Relaxed structures from a DFT study of H2O adsorbed on bare amorphous HfO2

They can include metastable forms and reference structures, such as a clean host or a free molecule. Learned potentials proposed many of the starting structures, and made any amorphous part.

A slab (H8Hf28O60), relaxed in r2SCAN+rVV10 with the first 49 atoms held:
96
Lattice="11.0452 0 0 -0.3012 10.8186 0 0 0 28" pbc="T T F"
H 3.936 6.808 5
O 4.146 7.473 5.655
H 0.503 1.544 6.021
H 2.618 3.776 6.006
O 1.034 0.885 6.479
O 1.971 3.436 6.627
H 6.892 8.544 6.691
O 1.544 9.102 6.869
O 9.528 8.735 7.066
Hf 3.057 7.979 7.209
H 4.377 10.627 7.22
O 2.018 6.307 7.3
O 4.565 9.685 7.311
O 6.901 8.257 7.61
Hf -0.088 9.996 7.559
O 10.165 4.413 7.75
Hf 2.333 1.742 7.914
O 4.261 1.958 7.916
Hf 1.026 4.792 7.981
H 6.879 6.044 7.958
O 9.872 0.572 8.287
O 6.962 5.309 8.578
O 7.571 2.533 8.751
Hf 8.725 8.243 8.782
O 1.72 0.124 8.932
Hf 5.617 9.168 9.042
O 1.548 3.061 9.13
Hf 8.717 4.309 9.109
O 3.958 7.954 9.117
Hf 5.618 2.347 9.356
O 9.403 6.454 9.389
O 10.53 9.066 9.431
O 5.564 0.263 9.567
Hf 8.797 1.012 9.78
O 7.66 9.826 9.836
O 0.983 5.385 9.872
O 5.046 4.194 9.951
O 6.887 7.56 9.973
O 9.74 2.813 10.215
Hf 6.206 5.764 10.69
O 1.466 8.172 10.661
Hf 0.733 10.249 10.7
Hf -0.152 6.857 10.828
Hf 0.517 3.438 10.92
O 7.726 4.499 10.956
O 4.279 2.079 11.061
O 6.846 1.814 11.203
Hf 3.387 7.977 11.179
O 5.192 9.052 11.168
O 9.931 0.154 11.284
O 4.137 6.122 11.344
O 0.966 1.487 11.358
O 2.826 10.205 11.497
Hf 5.109 0.275 11.628
O 10.299 5.048 11.593
Hf 7.384 8.72 11.745
Hf 3.971 3.947 11.752
O 9.422 8.072 11.858
O 2.011 4.139 12.186
O 6.757 6.897 12.414
Hf 7.418 3.1 12.645
O 6.667 10.429 12.582
O 5.723 4.445 12.659
O 0.48 9.885 12.758
O 0.507 6.828 12.889
Hf 10.71 1.015 12.997
O 10.94 3.103 13.2
O 3.071 8.161 13.25
O 8.726 1.64 13.403
O 4.468 0.276 13.516
Hf 10.355 5.115 13.571
O 3.751 2.996 13.667
O 8.375 4.694 13.688
Hf 10.26 8.566 13.801
O 7.942 8.66 13.945
Hf 2.328 10.194 13.906
O 1.493 1.195 14.033
Hf 1.838 3.218 14.127
O 6.279 2.499 14.191
Hf 7.587 6.533 14.192
Hf 2.005 6.813 14.289
Hf 7.642 10.756 14.274
O 9.682 10.438 14.445
O 3.488 5.481 14.647
O 9.59 6.767 14.621
Hf 5.09 4.279 14.808
O 0.917 4.989 14.776
O 1.046 8.486 14.924
Hf 4.971 1.156 15.282
O 6.326 5.751 15.39
O 3.328 0.039 15.671
O 6.617 0.138 15.677
O 2.167 2.684 16.224
O 4.659 2.945 16.237
H 2.162 1.705 16.264
H 3.157 2.901 16.443

A slab (H8Hf28O60), relaxed in r2SCAN+rVV10 with the first 49 atoms held:
96
Lattice="11.0452 0 0 -0.3012 10.8186 0 0 0 28" pbc="T T F"
H 3.936 6.808 5
O 4.146 7.473 5.655
H 0.503 1.544 6.021
H 2.618 3.776 6.006
O 1.034 0.885 6.479
O 1.971 3.436 6.627
H 6.892 8.544 6.691
O 1.544 9.102 6.869
O 9.528 8.735 7.066
Hf 3.057 7.979 7.209
H 4.377 10.627 7.22
O 2.018 6.307 7.3
O 4.565 9.685 7.311
O 6.901 8.257 7.61
Hf -0.088 9.996 7.559
O 10.165 4.413 7.75
Hf 2.333 1.742 7.914
O 4.261 1.958 7.916
Hf 1.026 4.792 7.981
H 6.879 6.044 7.958
O 9.872 0.572 8.287
O 6.962 5.309 8.578
O 7.571 2.533 8.751
Hf 8.725 8.243 8.782
O 1.72 0.124 8.932
Hf 5.617 9.168 9.042
O 1.548 3.061 9.13
Hf 8.717 4.309 9.109
O 3.958 7.954 9.117
Hf 5.618 2.347 9.356
O 9.403 6.454 9.389
O 10.53 9.066 9.431
O 5.564 0.263 9.567
Hf 8.797 1.012 9.78
O 7.66 9.826 9.836
O 0.983 5.385 9.872
O 5.046 4.194 9.951
O 6.887 7.56 9.973
O 9.74 2.813 10.215
Hf 6.206 5.764 10.69
O 1.466 8.172 10.661
Hf 0.733 10.249 10.7
Hf -0.152 6.857 10.828
Hf 0.517 3.438 10.92
O 7.726 4.499 10.956
O 4.279 2.079 11.061
O 6.846 1.814 11.203
Hf 3.387 7.977 11.179
O 5.192 9.052 11.168
O 9.96 0.195 11.286
O 4.157 6.13 11.336
O 1.006 1.502 11.388
O 2.822 10.186 11.532
Hf 5.131 0.294 11.635
O 10.302 5.049 11.604
Hf 3.981 3.963 11.725
O 9.409 8.086 11.833
Hf 7.38 8.718 11.753
O 2.009 4.17 12.174
O 6.749 6.89 12.414
Hf 7.422 3.092 12.65
O 5.735 4.417 12.649
O 6.663 10.447 12.579
O 0.471 9.923 12.753
O 0.475 6.835 12.933
Hf 10.764 1.044 13.037
O -0.057 3.134 13.206
O 3.031 8.113 13.236
O 8.766 1.665 13.398
O 4.415 0.34 13.503
O 3.775 2.947 13.528
Hf 10.343 5.146 13.594
O 8.354 4.696 13.706
Hf 10.239 8.553 13.799
Hf 2.313 10.151 13.823
O 7.902 8.663 13.937
O 1.575 1.263 14.14
Hf 1.916 3.343 14.05
O 6.288 2.422 14.199
Hf 7.519 6.509 14.204
Hf 7.652 10.782 14.264
Hf 2.029 6.83 14.418
O 9.673 10.446 14.433
O 3.354 5.23 14.53
O 9.523 6.774 14.638
Hf 5.054 4.101 14.781
O 0.873 4.993 14.851
O 0.956 8.533 14.883
Hf 4.926 0.971 15.337
O 6.174 5.724 15.342
O 3.213 10.347 15.643
O 6.652 0.086 15.706
O 4.46 2.757 16.116
O 3.2 7.691 16.091
H 3.223 8.705 16.085
H 4.104 7.361 16.179

A slab (H8Hf28O60), relaxed in r2SCAN+rVV10 with the first 49 atoms held:
96
Lattice="11.0452 0 0 -0.3012 10.8186 0 0 0 28" pbc="T T F"
H 3.936 6.808 5
O 4.146 7.473 5.655
H 0.503 1.544 6.021
H 2.618 3.776 6.006
O 1.034 0.885 6.479
O 1.971 3.436 6.627
H 6.892 8.544 6.691
O 1.544 9.102 6.869
O 9.528 8.735 7.066
Hf 3.057 7.979 7.209
H 4.377 10.627 7.22
O 2.018 6.307 7.3
O 4.565 9.685 7.311
O 6.901 8.257 7.61
Hf -0.088 9.996 7.559
O 10.165 4.413 7.75
Hf 2.333 1.742 7.914
O 4.261 1.958 7.916
Hf 1.026 4.792 7.981
H 6.879 6.044 7.958
O 9.872 0.572 8.287
O 6.962 5.309 8.578
O 7.571 2.533 8.751
Hf 8.725 8.243 8.782
O 1.72 0.124 8.932
Hf 5.617 9.168 9.042
O 1.548 3.061 9.13
Hf 8.717 4.309 9.109
O 3.958 7.954 9.117
Hf 5.618 2.347 9.356
O 9.403 6.454 9.389
O 10.53 9.066 9.431
O 5.564 0.263 9.567
Hf 8.797 1.012 9.78
O 7.66 9.826 9.836
O 0.983 5.385 9.872
O 5.046 4.194 9.951
O 6.887 7.56 9.973
O 9.74 2.813 10.215
Hf 6.206 5.764 10.69
O 1.466 8.172 10.661
Hf 0.733 10.249 10.7
Hf -0.152 6.857 10.828
Hf 0.517 3.438 10.92
O 7.726 4.499 10.956
O 4.279 2.079 11.061
O 6.846 1.814 11.203
Hf 3.387 7.977 11.179
O 5.192 9.052 11.168
O 9.96 0.195 11.286
O 4.157 6.13 11.336
O 1.006 1.503 11.388
O 2.823 10.186 11.532
Hf 5.131 0.294 11.635
O 10.302 5.049 11.604
Hf 3.982 3.963 11.725
O 9.409 8.086 11.833
Hf 7.38 8.718 11.753
O 2.009 4.17 12.174
O 6.749 6.89 12.414
Hf 7.423 3.092 12.65
O 5.735 4.417 12.649
O 6.663 10.447 12.579
O 0.471 9.923 12.753
O 0.475 6.835 12.933
Hf 10.765 1.044 13.037
O -0.057 3.134 13.206
O 3.031 8.113 13.236
O 8.766 1.665 13.398
O 4.416 0.34 13.503
O 3.775 2.946 13.528
Hf 10.343 5.146 13.594
O 8.353 4.696 13.706
Hf 10.239 8.553 13.8
Hf 2.313 10.151 13.824
O 7.903 8.663 13.937
O 1.575 1.263 14.14
Hf 1.916 3.343 14.05
O 6.289 2.422 14.2
Hf 7.519 6.509 14.204
Hf 7.653 10.782 14.264
Hf 2.029 6.829 14.417
O 9.673 10.446 14.433
O 3.353 5.228 14.53
O 9.524 6.774 14.638
Hf 5.054 4.101 14.78
O 0.872 4.993 14.851
O 0.956 8.532 14.884
Hf 4.926 0.971 15.337
O 6.172 5.726 15.341
O 3.213 10.348 15.644
O 6.653 0.086 15.706
O 4.461 2.757 16.117
O 3.203 7.686 16.092
H 3.226 8.699 16.087
H 4.107 7.353 16.177

A slab (H8Hf28O60), relaxed in r2SCAN+rVV10 with the first 49 atoms held:
96
Lattice="11.0452 0 0 -0.3012 10.8186 0 0 0 28" pbc="T T F"
H 3.936 6.808 5
O 4.146 7.473 5.655
H 0.503 1.544 6.021
H 2.618 3.776 6.006
O 1.034 0.885 6.479
O 1.971 3.436 6.627
H 6.892 8.544 6.691
O 1.544 9.102 6.869
O 9.528 8.735 7.066
Hf 3.057 7.979 7.209
H 4.377 10.627 7.22
O 2.018 6.307 7.3
O 4.565 9.685 7.311
O 6.901 8.257 7.61
Hf -0.088 9.996 7.559
O 10.165 4.413 7.75
Hf 2.333 1.742 7.914
O 4.261 1.958 7.916
Hf 1.026 4.792 7.981
H 6.879 6.044 7.958
O 9.872 0.572 8.287
O 6.962 5.309 8.578
O 7.571 2.533 8.751
Hf 8.725 8.243 8.782
O 1.72 0.124 8.932
Hf 5.617 9.168 9.042
O 1.548 3.061 9.13
Hf 8.717 4.309 9.109
O 3.958 7.954 9.117
Hf 5.618 2.347 9.356
O 9.403 6.454 9.389
O 10.53 9.066 9.431
O 5.564 0.263 9.567
Hf 8.797 1.012 9.78
O 7.66 9.826 9.836
O 0.983 5.385 9.872
O 5.046 4.194 9.951
O 6.887 7.56 9.973
O 9.74 2.813 10.215
Hf 6.206 5.764 10.69
O 1.466 8.172 10.661
Hf 0.733 10.249 10.7
Hf -0.152 6.857 10.828
Hf 0.517 3.438 10.92
O 7.726 4.499 10.956
O 4.279 2.079 11.061
O 6.846 1.814 11.203
Hf 3.387 7.977 11.179
O 5.192 9.052 11.168
O 9.928 0.158 11.291
O 4.135 6.118 11.348
O 0.965 1.486 11.367
O 2.831 10.204 11.492
Hf 5.115 0.273 11.614
O 10.301 5.039 11.587
Hf 7.385 8.716 11.743
Hf 3.948 3.944 11.754
O 9.414 8.068 11.85
O 2.001 4.137 12.192
O 6.755 6.894 12.415
O 6.663 10.423 12.586
Hf 7.412 3.092 12.666
O 5.711 4.447 12.679
O 0.479 9.874 12.749
O 0.502 6.839 12.871
Hf 10.723 1.011 13.008
O 10.933 3.093 13.246
O 3.075 8.175 13.234
O 8.719 1.631 13.404
O 4.455 0.346 13.488
Hf 10.372 5.109 13.561
O 3.745 3.029 13.706
O 8.382 4.69 13.673
Hf 10.269 8.558 13.794
O 7.948 8.653 13.94
Hf 2.343 10.172 13.888
O 1.519 1.156 14.046
Hf 1.832 3.171 14.204
Hf 7.606 6.529 14.184
O 6.284 2.53 14.253
Hf 2.011 6.815 14.279
Hf 7.655 10.742 14.268
O 9.689 10.43 14.444
O 9.597 6.759 14.618
O 3.563 5.579 14.662
Hf 5.097 4.322 14.769
O 0.936 5.043 14.756
O 1.044 8.474 14.915
Hf 4.958 1.085 15.278
O 6.361 5.734 15.396
O 3.138 10.687 15.65
O 6.613 0.106 15.661
O 2.096 3.057 16.207
O 4.66 2.927 16.304
H 3.684 2.999 16.534
H 1.679 3.726 16.755
